Relaxed surfaces of Ga2GeO5 (Pnnm)

Miller indices refer to the conventional cell with roughly a = 8.1 Å, b = 8.3 Å, c = 5.8 Å. A slab's termination, or an adsorbate's site, needn't be the most stable one. Unless it was free, the lattice is the bulk crystal's, which may come from another functional.

A (110) slab with H added as an adsorbate (Ga16Ge8HO40), relaxed in r2SCAN with the first 51 atoms held:
65
Lattice="5.8423 0 0 0 11.6015 0 0 0 27.2122" pbc="T T F"
O 1.415 0.311 5.881
O 4.427 0.311 5.881
O 0 9.448 6.558
Ge 0 11.22 6.568
Ga 2.921 0.877 6.677
O 2.921 2.616 7.38
Ga 0 8.622 8.145
O 0 0.055 8.367
O 2.921 0.167 8.428
O 0 6.819 8.71
O 2.921 6.877 8.968
O 1.467 9.388 9.028
O 4.376 9.388 9.028
Ge 2.921 2.663 9.095
O 2.921 4.454 9.462
Ga 1.427 5.71 9.467
Ga 4.415 5.71 9.467
Ge 2.921 8.581 9.482
Ga 1.475 11.465 9.56
Ga 4.367 11.465 9.56
O 0 4.475 9.674
O 1.507 1.973 9.97
O 4.335 1.973 9.97
Ga 0 2.801 10.704
O 0 11.024 10.814
O 2.921 11.136 10.849
O 2.921 8.501 11.217
O 1.418 6.226 11.377
O 4.424 6.226 11.377
Ge 0 5.581 12.221
O 0 3.86 12.286
O 0 1.589 12.426
Ga 2.921 6.969 12.354
Ga 2.921 10.082 12.358
Ge 0 11.47 12.491
O 1.418 10.825 13.335
O 4.424 10.825 13.335
O 2.921 8.55 13.495
O 2.921 5.915 13.864
O 0 6.027 13.899
Ga 0 2.649 14.008
O 1.507 3.477 14.743
O 4.335 3.477 14.743
O 0 0.975 15.038
Ga 1.475 5.586 15.152
Ga 4.367 5.586 15.152
Ge 2.921 8.47 15.23
Ga 1.427 11.341 15.245
Ga 4.415 11.341 15.245
O 2.921 0.996 15.25
Ge 2.921 2.787 15.617
O 1.476 7.615 15.734
O 4.366 7.613 15.723
O 2.921 10.155 15.784
O 5.841 10.247 16.029
O 2.919 5.287 16.335
O 5.839 5.337 16.432
Ga 5.836 8.47 16.517
O 2.948 2.806 17.37
Ga 2.824 4.503 17.997
Ge 0.114 5.951 18.108
O 5.827 7.68 18.184
O 1.442 5.204 18.941
O 4.388 5.259 18.897
H 4.079 5.847 19.602

A (110) slab with H added as an adsorbate (Ga16Ge8HO40), relaxed in r2SCAN with the first 51 atoms held:
65
Lattice="5.8423 0 0 0 11.6015 0 0 0 27.2122" pbc="T T F"
O 1.415 0.311 5.881
O 4.427 0.311 5.881
O 0 9.448 6.558
Ge 0 11.22 6.568
Ga 2.921 0.877 6.677
O 2.921 2.616 7.38
Ga 0 8.622 8.145
O 0 0.055 8.367
O 2.921 0.167 8.428
O 0 6.819 8.71
O 2.921 6.877 8.968
O 1.467 9.388 9.028
O 4.376 9.388 9.028
Ge 2.921 2.663 9.095
O 2.921 4.454 9.462
Ga 1.427 5.71 9.467
Ga 4.415 5.71 9.467
Ge 2.921 8.581 9.482
Ga 1.475 11.465 9.56
Ga 4.367 11.465 9.56
O 0 4.475 9.674
O 1.507 1.973 9.97
O 4.335 1.973 9.97
Ga 0 2.801 10.704
O 0 11.024 10.814
O 2.921 11.136 10.849
O 2.921 8.501 11.217
O 1.418 6.226 11.377
O 4.424 6.226 11.377
Ge 0 5.581 12.221
O 0 3.86 12.286
O 0 1.589 12.426
Ga 2.921 6.969 12.354
Ga 2.921 10.082 12.358
Ge 0 11.47 12.491
O 1.418 10.825 13.335
O 4.424 10.825 13.335
O 2.921 8.55 13.495
O 2.921 5.915 13.864
O 0 6.027 13.899
Ga 0 2.649 14.008
O 1.507 3.477 14.743
O 4.335 3.477 14.743
O 0 0.975 15.038
Ga 1.475 5.586 15.152
Ga 4.367 5.586 15.152
Ge 2.921 8.47 15.23
Ga 1.427 11.341 15.245
Ga 4.415 11.341 15.245
O 2.921 0.996 15.25
Ge 2.921 2.787 15.617
O 1.476 7.616 15.734
O 4.368 7.613 15.711
O 2.922 10.156 15.782
O 5.841 10.244 16.031
O 0 5.34 16.411
O 2.923 5.306 16.356
Ga 5.834 8.463 16.515
O 2.921 2.804 17.368
Ga 2.805 4.505 18.006
Ge 0.091 5.928 18.097
O 5.795 7.651 18.173
O 1.382 5.128 18.943
O 4.439 5.101 18.892
H 4.763 4.509 19.588
